Relaxed structures from a DFT study of F on O's site in a stack of orthorhombic Hf0.5Zr0.5O2 between W(001) electrodes with 6.0 more O per nm²

They can include metastable forms and reference structures, such as a clean host or a free molecule. Learned potentials proposed many of the starting structures, and made any amorphous part.

A periodic cell (FHf30O135W78Zr30), relaxed in r2SCAN:
274
Lattice="11.3919 0 0 0.3881 11.6729 0 0.3466 0.543 26.3883" pbc="T T T"
W 9.311 4.97 0.016
W 6.728 6.889 0.044
W 11.218 7.631 0.003
W 8.512 9.475 0.033
W 1.55 10.39 0.001
W 9.957 0.432 0.136
W 2.995 1.535 0.113
W 0.462 3.223 0.088
W 2.32 5.939 0.079
W 4.088 8.754 0.05
W 7.064 4.598 1.54
W 6.309 9.165 1.544
W 7.753 0.102 1.583
W 0.761 0.96 1.58
W 5.208 2.008 1.564
W 9.589 2.716 1.6
W 2.649 3.768 1.582
W 11.434 5.438 1.604
W 4.49 6.49 1.566
W 8.927 7.235 1.569
W 1.919 8.22 1.557
W 10.713 9.895 1.567
W 3.767 10.975 1.578
W 4.855 4.186 3.148
W 6.698 6.863 3.142
W 9.962 0.535 3.21
W 3.008 1.49 3.193
W 7.408 2.357 3.178
W 0.42 3.232 3.202
W 9.24 5.023 3.169
W 2.267 5.966 3.176
W 11.091 7.727 3.168
W 4.125 8.683 3.161
W 8.532 9.536 3.163
W 1.543 10.445 3.171
W 5.96 11.375 3.159
W 4.478 6.411 4.632
W 0.796 1.018 4.718
W 5.223 1.922 4.73
W 9.605 2.795 4.734
W 2.638 3.711 4.666
W 7.042 4.591 4.697
W 11.438 5.493 4.715
W 8.879 7.295 4.686
W 1.909 8.206 4.667
W 6.323 9.105 4.675
W 10.735 10 4.698
W 3.77 10.912 4.672
W 7.767 0.112 4.757
W 9.938 0.634 6.338
W 3.041 1.43 6.329
W 4.833 4.173 6.299
W 9.217 5.033 6.286
W 2.256 5.959 6.277
W 6.649 6.83 6.255
W 11.07 7.753 6.27
W 4.099 8.643 6.293
W 8.58 9.564 6.309
W 1.596 10.445 6.286
W 5.96 11.283 6.315
W 7.389 2.348 6.351
W 0.439 3.296 6.35
W 4.435 6.433 7.632
W 2.668 3.719 7.662
W 3.757 10.806 7.74
W 0.765 0.991 7.786
W 8.742 7.231 7.808
W 1.724 8.057 7.792
W 6.393 9.091 7.765
W 10.812 10.111 7.758
W 5.375 1.86 7.911
W 9.675 2.967 7.934
W 7.099 4.639 7.882
W 11.302 5.733 7.928
W 8.141 11.522 8.122
O 6.172 0.717 9.305
O 8.378 3.859 9.348
O 9.862 6.371 9.282
O 11.813 11.429 9.333
O 1.681 1.776 9.496
O 2.756 4.244 9.505
O 4.233 6.686 9.541
O 10.591 9.069 9.455
O 5.517 9.25 9.51
O 8.852 1.01 9.577
O 7.787 7.806 9.561
O 3.365 10.617 9.695
O 6.321 5.201 9.752
O 1.761 8.193 9.809
O 4.878 2.837 9.862
O 10.654 2.979 9.86
O 0.625 5.547 9.926
O 8.222 10.466 9.99
Zr 3.676 8.499 10.414
Zr 8.119 5.878 10.454
Zr 11.316 7.407 10.543
Zr 10.168 10.817 10.525
Zr 1.066 3.656 10.58
Zr 4.428 4.858 10.569
Zr 2.098 11.848 10.718
Zr 8.895 2.478 10.901
Zr 7.015 9.144 10.953
Zr 5.253 1.285 11.062
O 7.098 1.868 11.884
O 8.23 4.325 11.947
O 9.781 6.473 11.886
O 3.662 6.662 11.897
O 10.581 9.033 11.934
O 6.218 11.12 11.898
O 0.602 11.175 11.924
O 1.233 1.919 12.012
O 2.867 4.102 11.963
O 5.161 8.767 11.95
O 3.41 0.51 12.054
O 7.284 7.252 12.134
O 2.769 9.63 12.202
O 9.245 0.324 12.294
O 5.58 5.021 12.413
O 1.058 7.363 12.443
O 0.455 4.64 12.477
O 10.035 2.707 12.626
O 4.873 2.461 12.746
O 8.101 9.682 12.679
Hf 2.128 5.759 13.128
Hf 5.35 6.963 13.123
Hf 0.915 9.335 13.138
Hf 4.526 10.413 13.098
Hf 9.956 4.712 13.206
Hf 9.148 8.021 13.204
Hf 7.838 11.68 13.207
Hf 11.079 1.076 13.261
Hf 2.9 2.414 13.255
Hf 6.619 3.49 13.258
O 7.253 1.716 14.45
O 3.654 6.549 14.442
O 5.181 8.736 14.403
O 0.682 11.025 14.438
O 6.027 11.247 14.403
O 1.204 1.859 14.529
O 2.761 4.05 14.52
O 8.147 4.234 14.487
O 9.663 6.372 14.472
O 10.575 8.858 14.474
O 3.391 10.477 14.837
O 6.102 6.11 14.905
O 1.628 8.446 14.939
O 9.943 1.099 15.008
O 3.641 1.422 14.974
O 10.58 3.806 15.049
O 1.009 5.795 14.967
O 7.904 8.109 14.968
O 8.488 10.801 15.043
O 5.537 3.494 15.091
Zr 6.75 9.659 15.598
Zr 5.53 1.447 15.743
Zr 8.882 2.677 15.748
Zr 3.489 8.427 15.727
Zr 1.06 3.78 15.811
Zr 4.381 5.021 15.772
Zr 7.949 6.098 15.764
Zr 11.34 7.309 15.752
Zr 10.406 10.755 15.761
Zr 2.375 11.977 15.79
O 7.355 1.948 17.026
O 8.248 4.429 17.037
O 9.807 6.55 17.028
O 3.779 6.791 17.038
O 5.336 8.948 16.978
O 10.64 9.075 17.043
O 0.806 11.27 17.002
O 6.289 11.392 16.974
O 1.365 2.097 17.09
O 2.9 4.283 17.109
O 2.863 9.482 17.431
O 3.189 0.381 17.508
O 4.918 2.407 17.535
O 10.066 2.7 17.52
O 5.613 5.087 17.49
O 7.362 7.134 17.524
O 1.115 7.376 17.507
F 8.019 9.666 17.508
O 9.759 11.725 17.53
O 0.452 4.773 17.554
Hf 11.139 1.14 18.311
Hf 6.636 3.513 18.271
Hf 9.938 4.696 18.29
Hf 5.461 7.061 18.312
Hf 9.132 8.022 18.344
Hf 0.982 9.396 18.26
Hf 4.619 10.471 18.27
Hf 7.885 11.833 18.29
Hf 3.032 2.411 18.356
Hf 2.149 5.815 18.371
O 5.15 8.721 19.543
O 0.659 11.031 19.515
O 6.138 11.199 19.514
O 7.248 1.737 19.567
O 8.172 4.183 19.575
O 9.639 6.378 19.568
O 3.698 6.482 19.62
O 10.604 8.845 19.572
O 1.25 1.806 19.651
O 2.688 4.011 19.692
O 1.691 8.432 19.939
O 8.568 10.765 19.933
O 9.942 1.167 19.995
O 3.728 1.412 20.038
O 5.446 3.506 19.954
O 10.654 3.787 20.001
O 6.137 6.109 20.017
O 7.899 8.159 20.009
O 3.426 10.479 19.979
O 0.993 5.819 20.095
Zr 5.589 1.446 20.822
Zr 10.388 10.805 20.796
Zr 8.947 2.704 20.874
Zr 4.436 4.948 20.926
Zr 7.934 6.151 20.911
Zr 11.361 7.374 20.871
Zr 3.488 8.481 20.869
Zr 6.896 9.705 20.888
Zr 2.461 11.984 20.888
Zr 1.011 3.786 21.024
O 0.838 11.282 22.043
O 5.33 9.03 22.133
O 10.743 9.208 22.132
O 6.292 11.501 22.088
O 7.431 2.007 22.203
O 8.308 4.489 22.152
O 9.83 6.692 22.155
O 3.803 6.843 22.234
O 1.466 2.109 22.319
O 2.928 4.345 22.348
O 5 2.642 22.379
O 10.38 2.943 22.406
O 1.294 7.634 22.438
O 5.801 5.19 22.469
O 2.882 9.633 22.502
O 8.207 9.871 22.497
O 9.838 12.043 22.451
O 3.326 0.469 22.566
O 0.498 5.067 22.624
O 7.385 7.327 22.567
Hf 11.131 1.196 23.248
Hf 0.995 9.607 23.346
Hf 3.292 2.415 23.418
Hf 6.676 3.558 23.417
Hf 9.962 4.856 23.385
Hf 2.171 6.078 23.362
Hf 5.542 7.114 23.39
Hf 7.943 11.827 23.418
Hf 9.167 8.262 23.455
Hf 4.646 10.509 23.455
O 9.37 6.403 24.645
O 10.866 8.786 24.609
O 6.301 11.04 24.586
O 0.955 11.347 24.575
O 5.091 3.785 24.69
O 8.302 3.915 24.696
O 5.032 8.633 24.661
O 6.986 1.695 24.846
O 3.674 5.975 24.82
O 9.137 11.038 24.849
O 4.143 1.272 24.927
O 10.207 1.813 24.866
O 2.081 2.972 25.013
O 6.347 6.201 25.017
O 1.451 7.203 25.009
O 3.251 10.293 25.041
O 11.036 4.534 25.092
O 7.976 8.636 25.074
W 5.195 4.857 26.282
W 6.26 12.05 26.297
W 7.767 2.921 26.378

A periodic cell (FHf30O135W78Zr30), relaxed in HSE06:
274
Lattice="11.3919 0 0 0.3881 11.6729 0 0.3466 0.543 26.3883" pbc="T T T"
W 9.315 4.988 0.02
W 8.525 9.485 0.029
W 3.005 1.575 0.117
W 0.468 3.254 0.092
W 2.313 5.963 0.083
W 6.734 6.915 0.055
W 4.109 8.786 0.051
W 9.991 0.458 0.153
W 7.069 4.618 1.544
W 6.319 9.188 1.545
W 7.768 0.126 1.587
W 0.77 0.992 1.59
W 5.217 2.026 1.567
W 9.595 2.748 1.603
W 2.653 3.792 1.587
W 11.441 5.474 1.604
W 4.49 6.515 1.566
W 8.93 7.253 1.574
W 1.938 8.247 1.569
W 10.716 9.921 1.581
W 3.77 11.001 1.58
W 9.971 0.562 3.219
W 3.016 1.516 3.205
W 7.416 2.382 3.179
W 0.428 3.26 3.21
W 4.86 4.209 3.161
W 9.248 5.048 3.176
W 2.274 5.99 3.186
W 6.704 6.888 3.151
W 11.097 7.75 3.172
W 4.134 8.71 3.169
W 8.542 9.563 3.167
W 1.553 10.473 3.177
W 5.965 11.399 3.162
W 4.484 6.437 4.634
W 0.802 1.043 4.723
W 5.229 1.947 4.728
W 9.612 2.818 4.729
W 2.642 3.736 4.665
W 7.047 4.616 4.699
W 11.441 5.518 4.715
W 8.882 7.32 4.684
W 1.913 8.23 4.675
W 6.33 9.128 4.675
W 10.739 10.021 4.699
W 3.775 10.939 4.672
W 7.776 0.133 4.755
W 9.94 0.651 6.346
W 3.037 1.454 6.334
W 7.396 2.376 6.343
W 4.834 4.202 6.307
W 9.221 5.059 6.291
W 2.266 5.989 6.28
W 6.654 6.853 6.263
W 11.064 7.777 6.264
W 4.104 8.67 6.297
W 8.589 9.586 6.306
W 1.596 10.475 6.293
W 5.968 11.31 6.313
W 0.444 3.32 6.355
W 4.438 6.459 7.635
W 2.664 3.746 7.659
W 3.772 10.83 7.737
W 0.752 1.006 7.805
W 8.739 7.242 7.817
W 1.685 8.042 7.822
W 6.413 9.147 7.779
W 10.825 10.126 7.771
W 5.414 1.848 7.923
W 9.662 2.986 7.923
W 7.099 4.672 7.887
W 11.32 5.783 7.948
W 8.16 11.52 8.142
O 6.196 0.732 9.317
O 8.393 3.872 9.337
O 9.876 6.393 9.279
O 11.81 11.441 9.329
O 1.663 1.749 9.508
O 2.751 4.22 9.509
O 4.252 6.678 9.547
O 10.627 9.088 9.469
O 5.538 9.258 9.51
O 8.849 0.997 9.612
O 7.805 7.807 9.579
O 3.353 10.61 9.67
O 10.648 2.981 9.832
O 6.334 5.2 9.752
O 1.775 8.179 9.82
O 4.886 2.825 9.876
O 0.623 5.541 9.928
O 8.232 10.452 9.995
Zr 8.128 5.883 10.446
Zr 3.689 8.489 10.399
Zr 11.323 7.407 10.548
Zr 10.168 10.819 10.523
Zr 1.057 3.647 10.57
Zr 4.434 4.841 10.555
Zr 2.108 11.836 10.73
Zr 8.89 2.49 10.887
Zr 7.026 9.138 10.961
Zr 5.275 1.285 11.074
O 7.11 1.873 11.893
O 8.239 4.326 11.94
O 9.782 6.472 11.882
O 3.669 6.653 11.892
O 5.163 8.76 11.937
O 10.59 9.023 11.937
O 6.227 11.121 11.907
O 0.609 11.172 11.916
O 3.425 0.503 12.029
O 1.242 1.907 12.009
O 2.867 4.096 11.956
O 7.284 7.25 12.123
O 2.775 9.632 12.181
O 9.253 0.299 12.308
O 5.579 5.008 12.392
O 1.063 7.356 12.434
O 0.456 4.63 12.457
O 10.042 2.699 12.586
O 4.877 2.449 12.74
O 8.103 9.669 12.672
Hf 2.129 5.748 13.123
Hf 5.351 6.948 13.117
Hf 0.92 9.324 13.139
Hf 4.53 10.402 13.098
Hf 9.96 4.698 13.203
Hf 9.151 8.012 13.206
Hf 7.848 11.668 13.222
Hf 11.074 1.068 13.259
Hf 2.904 2.408 13.253
Hf 6.615 3.487 13.266
O 3.661 6.526 14.442
O 5.168 8.724 14.4
O 0.664 11.015 14.434
O 6.034 11.218 14.41
O 7.234 1.704 14.462
O 1.213 1.837 14.527
O 2.747 4.039 14.521
O 8.158 4.208 14.489
O 9.649 6.358 14.471
O 10.585 8.834 14.479
O 3.374 10.463 14.827
O 6.109 6.074 14.89
O 1.635 8.419 14.934
O 9.923 1.086 14.998
O 3.646 1.395 14.963
O 10.586 3.769 15.034
O 0.987 5.778 14.956
O 7.885 8.091 14.96
O 8.491 10.771 15.044
O 5.516 3.479 15.088
Zr 6.747 9.645 15.599
Zr 5.524 1.439 15.75
Zr 3.486 8.418 15.726
Zr 8.881 2.663 15.755
Zr 1.055 3.771 15.81
Zr 4.379 5.011 15.774
Zr 7.947 6.088 15.761
Zr 11.341 7.296 15.754
Zr 10.406 10.746 15.763
Zr 2.377 11.969 15.787
O 7.349 1.944 17.029
O 8.247 4.421 17.033
O 9.802 6.544 17.025
O 3.783 6.782 17.03
O 5.327 8.946 16.969
O 10.643 9.065 17.04
O 0.803 11.263 16.992
O 6.292 11.384 16.971
O 1.364 2.088 17.082
O 2.892 4.277 17.103
O 2.858 9.471 17.419
O 3.185 0.371 17.497
O 4.912 2.397 17.531
O 10.062 2.69 17.51
O 0.445 4.763 17.54
O 5.605 5.075 17.481
O 7.355 7.121 17.509
O 1.114 7.363 17.495
F 8.015 9.649 17.502
O 9.752 11.718 17.515
Hf 11.13 1.124 18.31
Hf 6.627 3.502 18.277
Hf 9.931 4.681 18.293
Hf 5.458 7.046 18.312
Hf 9.123 8.007 18.347
Hf 0.978 9.378 18.261
Hf 4.609 10.459 18.271
Hf 7.88 11.824 18.295
Hf 3.024 2.397 18.358
Hf 2.139 5.801 18.374
O 5.121 8.708 19.535
O 0.626 11.014 19.502
O 6.139 11.178 19.511
O 7.22 1.725 19.571
O 1.256 1.774 19.643
O 8.177 4.151 19.573
O 9.61 6.363 19.57
O 3.698 6.459 19.622
O 10.604 8.815 19.572
O 2.666 4.002 19.691
O 1.69 8.405 19.935
O 8.569 10.741 19.929
O 9.92 1.153 19.99
O 3.728 1.392 20.04
O 5.425 3.494 19.96
O 10.656 3.759 19.998
O 6.141 6.083 20.009
O 7.875 8.144 20.004
O 3.403 10.468 19.978
O 0.966 5.806 20.088
Zr 5.578 1.445 20.831
Zr 10.384 10.792 20.799
Zr 8.947 2.691 20.877
Zr 4.435 4.946 20.927
Zr 7.925 6.147 20.918
Zr 11.355 7.365 20.879
Zr 3.477 8.473 20.871
Zr 6.895 9.7 20.881
Zr 2.459 11.975 20.892
Zr 1.001 3.789 21.023
O 0.833 11.27 22.024
O 8.304 4.482 22.144
O 5.327 9.012 22.117
O 10.736 9.196 22.128
O 6.279 11.487 22.072
O 7.423 1.992 22.195
O 9.823 6.68 22.155
O 3.794 6.837 22.237
O 1.449 2.104 22.309
O 2.925 4.341 22.34
O 4.995 2.632 22.396
O 10.361 2.931 22.407
O 1.282 7.615 22.43
O 9.832 12.023 22.448
O 5.795 5.192 22.461
O 2.878 9.615 22.499
O 8.187 9.86 22.487
O 3.31 0.466 22.569
O 0.497 5.05 22.621
O 7.381 7.312 22.565
Hf 11.124 1.172 23.243
Hf 3.266 2.409 23.412
Hf 6.681 3.559 23.407
Hf 9.957 4.843 23.393
Hf 2.168 6.075 23.37
Hf 5.537 7.117 23.397
Hf 0.987 9.592 23.364
Hf 4.637 10.489 23.439
Hf 7.924 11.812 23.412
Hf 9.156 8.254 23.461
O 0.959 11.338 24.544
O 10.845 8.79 24.605
O 6.263 11.076 24.58
O 5.17 3.827 24.722
O 8.305 3.899 24.689
O 9.367 6.395 24.652
O 5.016 8.655 24.653
O 3.657 5.969 24.837
O 9.097 11.015 24.837
O 4.141 1.33 24.939
O 6.992 1.689 24.866
O 10.231 1.797 24.879
O 2.094 3.004 25.02
O 6.336 6.243 25.038
O 1.486 7.27 25.005
O 3.262 10.323 25.046
O 11.041 4.558 25.101
O 7.971 8.635 25.079
W 5.207 4.885 26.302
W 6.276 12.077 26.29
W 7.775 2.924 26.375
W 11.61 8.252 26.379
W 1.896 10.886 26.375
